Relaxed surfaces of B2S3 (Cm)

Miller indices refer to the conventional cell with roughly a = 10.8 Å, b = 18.8 Å, c = 3.9 Å, beta = 118.2°. A slab's termination, or an adsorbate's site, needn't be the most stable one. Unless it was free, the lattice is the bulk crystal's, which may come from another functional.

A (001) slab (18 B and 27 S atoms), relaxed in r2SCAN+rVV10 with the first 15 atoms held:
45
Lattice="10.8171 0 0 -5.4085 9.3759 0 0 0 20.8226" pbc="T T F"
B 4.235 1.55 10.419
S 2.445 1.604 10.381
S 5.445 2.909 10.442
S 0.05 3.277 10.365
B 1.875 3.329 10.364
S -2.59 4.523 10.36
B 4.6 4.486 10.38
B -0.809 4.89 10.38
S 2.819 4.853 10.36
B 7.284 6.047 10.364
S 5.458 6.099 10.365
S 0.037 6.467 10.442
S -2.963 7.772 10.381
B -1.173 7.826 10.419
S 5.197 0 10.462
S 4.293 1.607 6.827
S 1.899 3.282 6.763
B 3.724 3.333 6.786
S -0.74 4.524 6.763
B 6.449 4.482 6.797
B 1.04 4.894 6.797
S 4.669 4.852 6.763
B -1.685 6.043 6.786
S -3.509 6.094 6.763
S -1.116 7.769 6.827
S 7.043 0 6.904
B 6.084 1.55 6.864
S 7.293 2.907 6.868
S 1.884 6.468 6.868
B 0.675 7.825 6.864
S 6.398 4.52 13.949
S 0.99 4.856 13.949
S 3.363 0 14.001
S 0.614 1.608 13.962
B 2.401 1.552 13.979
S 3.613 2.908 14
S -1.777 3.28 13.96
B 0.046 3.334 13.955
B 2.769 4.488 13.963
B -2.639 4.888 13.963
B 5.455 6.041 13.955
S 3.631 6.096 13.96
S -1.795 6.468 14
B -3.007 7.824 13.979
S 6.022 7.768 13.962

A (010) slab (24 B and 36 S atoms), relaxed in r2SCAN+rVV10:
60
Lattice="8.0145 0 0 -0.9579 9.6102 0 0 0 32.3519" pbc="T T F"
S -0.43 6.001 7.318
S 5.965 3.641 8.393
S 1.553 3.787 8.499
B 6.266 5.423 8.488
B 0.769 5.401 8.623
S 5.396 6.605 9.58
S 0.979 6.645 9.911
S 6.982 1.507 10.107
S 3.041 1.7 10.056
B 6.186 3.147 10.123
B 2.158 3.3 10.157
B 5.208 5.747 11.154
S 3.384 8.954 11.25
S -0.553 8.943 11.392
B 1.199 5.767 11.456
S 5.85 4.099 11.606
B 3.522 0.924 11.65
B 7.504 0.865 11.729
S 1.831 4.094 11.734
S 4.644 6.464 12.742
B 3.863 8.112 12.757
B -0.109 8.132 12.926
S 0.774 6.533 13.052
S 3.214 1.653 13.262
S 7.184 1.703 13.274
S 3.664 8.587 14.506
B 3.795 0.562 14.606
B 7.763 0.665 14.643
S -0.419 8.667 14.627
S 3.401 1.419 16.176
S 7.372 1.563 16.176
B 3.795 0.562 17.746
B 7.763 0.665 17.709
S -0.419 8.667 17.725
S 3.664 8.587 17.845
S 3.214 1.653 19.09
S 7.184 1.703 19.078
S 0.774 6.533 19.3
B -0.109 8.132 19.426
S 4.644 6.464 19.61
B 3.863 8.112 19.595
B 7.504 0.865 20.623
S 1.831 4.094 20.618
B 3.522 0.924 20.702
S 5.85 4.099 20.745
B 1.199 5.767 20.896
S -0.553 8.943 20.959
S 3.384 8.954 21.102
B 5.208 5.747 21.198
S 6.982 1.507 22.245
B 6.186 3.147 22.229
B 2.158 3.3 22.195
S 3.041 1.7 22.296
S 0.979 6.645 22.441
S 5.396 6.605 22.772
B 0.769 5.401 23.729
S 1.553 3.787 23.853
B 6.266 5.423 23.864
S 5.965 3.641 23.959
S -0.43 6.001 25.033

A (021) slab (24 B and 36 S atoms), relaxed in r2SCAN+rVV10 with the first 24 atoms held:
60
Lattice="10.8171 0 0 -3.5691 10.0291 0 0 0 26.3224" pbc="T T F"
S 5.445 1.438 11.142
S 0.05 1.81 11.2
B 1.875 1.859 11.218
B 4.6 2.935 11.643
S 8.227 2.976 11.638
B -0.809 3.312 11.787
S 2.819 3.284 11.755
S 5.458 4.448 12.202
B 7.284 4.399 12.182
S 0.037 4.764 12.405
S 7.854 6.006 12.811
B -1.173 6.043 12.866
S -0.211 7.477 13.457
S -2.963 9.005 13.949
B -1.173 8.941 13.966
S 3.606 0.175 14.47
S 9.028 0.546 14.528
B 0.036 0.595 14.546
B 2.761 1.671 14.972
S 6.388 1.713 14.967
S 0.979 2.02 15.083
B 8.169 2.048 15.115
B 5.444 3.135 15.511
S 3.619 3.184 15.53
S 3.255 9.788 7.126
S 4.297 1.426 7.441
B 6.129 1.312 7.472
S 7.323 2.673 7.834
S 1.901 3.058 7.917
B 3.74 3.059 7.946
S -0.726 4.244 8.307
B 6.466 4.151 8.315
S 4.682 4.508 8.436
B 1.059 4.573 8.473
B -1.683 5.653 8.855
S 7.316 5.693 8.861
S 1.901 6.037 9.083
S -1.107 7.256 9.506
B 0.682 7.285 9.579
S 1.626 8.703 10.251
S 2.439 0.224 10.676
B 4.235 0.153 10.674
S 9.045 3.572 15.57
B 7.926 4.795 16.252
S 6.078 4.626 16.474
S -1.971 6.23 16.838
B 7.884 7.687 17.428
S 6.1 7.701 17.549
S -1.717 8.966 17.849
B 5.899 3.498 18.02
B 5.54 9.312 18.187
S 4.649 0.451 18.428
S 3.727 9.22 18.374
B 1.023 0.408 18.469
B 6.439 0.798 18.462
S 7.267 2.398 18.455
S 10.057 0.72 18.674
B 3.7 1.948 18.743
S 4.306 3.665 18.844
S 1.889 1.926 18.995

A (11-1) slab (36 B and 54 S atoms), relaxed in r2SCAN+rVV10 with the first 32 atoms held:
90
Lattice="10.8241 0 0 1.8522 17.1055 0 0 0 25.3008" pbc="T T F"
S 8.283 8.499 10.7
S 3.797 17.051 10.7
B 2.912 1.348 11.359
S 4.701 1.373 11.439
B 9.251 9.901 11.359
S 11.039 9.926 11.439
S 1.705 2.593 11.907
S 8.043 11.146 11.907
B 5.274 2.953 12.137
B 11.612 11.506 12.137
S 7.097 2.882 12.152
S 2.611 11.434 12.152
B 2.553 4.027 12.568
S 9.741 4.017 12.649
S 5.255 12.57 12.649
B 8.891 12.579 12.568
S 4.333 4.355 12.736
S 10.671 12.908 12.736
B 7.959 4.361 12.782
B 3.473 12.914 12.782
B 10.684 5.425 13.225
S 1.686 5.488 13.237
B 6.199 13.978 13.225
S 8.024 14.04 13.237
S 7.111 5.812 13.403
S 2.625 14.365 13.403
S 10.112 7.002 13.926
S 5.626 15.555 13.926
B 8.321 7.052 13.952
B 3.835 15.605 13.952
S 7.364 8.465 14.601
S 2.878 17.018 14.601
S 5.686 1.329 7.662
S 9.371 8.059 7.7
S 1.103 9.801 7.801
B 4.098 1.869 7.866
B 10.133 9.699 7.943
S 2.589 2.611 8.073
S 8.115 2.958 8.139
S 10.709 4.445 8.11
B 6.331 3.03 8.229
S 8.933 11.036 8.21
S 3.508 11.465 8.189
B 1.681 11.455 8.268
B 8.95 4.559 8.613
S 6.142 12.626 8.63
B 3.505 4.148 8.657
B 9.776 12.552 8.655
S 5.313 4.427 8.75
B 4.36 12.945 8.823
S 11.557 12.899 8.76
B 0.785 5.601 9.169
B 7.095 14.01 9.233
S 8.916 14.089 9.174
S 2.649 5.589 9.261
S 8.1 5.842 9.443
B 9.288 7.367 9.505
S 3.519 14.387 9.497
B 4.736 15.622 10.039
S 6.525 15.58 9.97
S 11.017 6.909 10.199
S 10.098 10.034 15.156
B 8.338 10.001 15.25
B 1.875 1.346 15.352
S 3.66 1.415 15.501
S 0.619 2.607 15.798
S 7.087 11.101 15.893
S 1.666 11.496 16.01
B 10.685 11.568 15.993
B 7.446 7.271 16.207
B 4.14 2.991 16.252
S 5.96 2.969 16.434
S 6.01 6.206 16.463
B 7.937 12.575 16.548
B 1.399 4.029 16.561
S 8.575 4.152 16.616
B 6.796 4.568 16.585
S 4.301 12.609 16.575
S 9.719 12.891 16.703
B 2.52 12.986 16.705
S 3.167 4.355 16.866
B 9.552 5.603 16.978
S 11.359 5.546 17.16
S 8.959 7.336 17.179
B 5.243 14.004 17.212
S 7.087 14.009 17.226
S 1.677 14.418 17.313
S 4.701 15.557 17.906
B 2.867 15.722 17.883
S 0.354 0.118 18.429
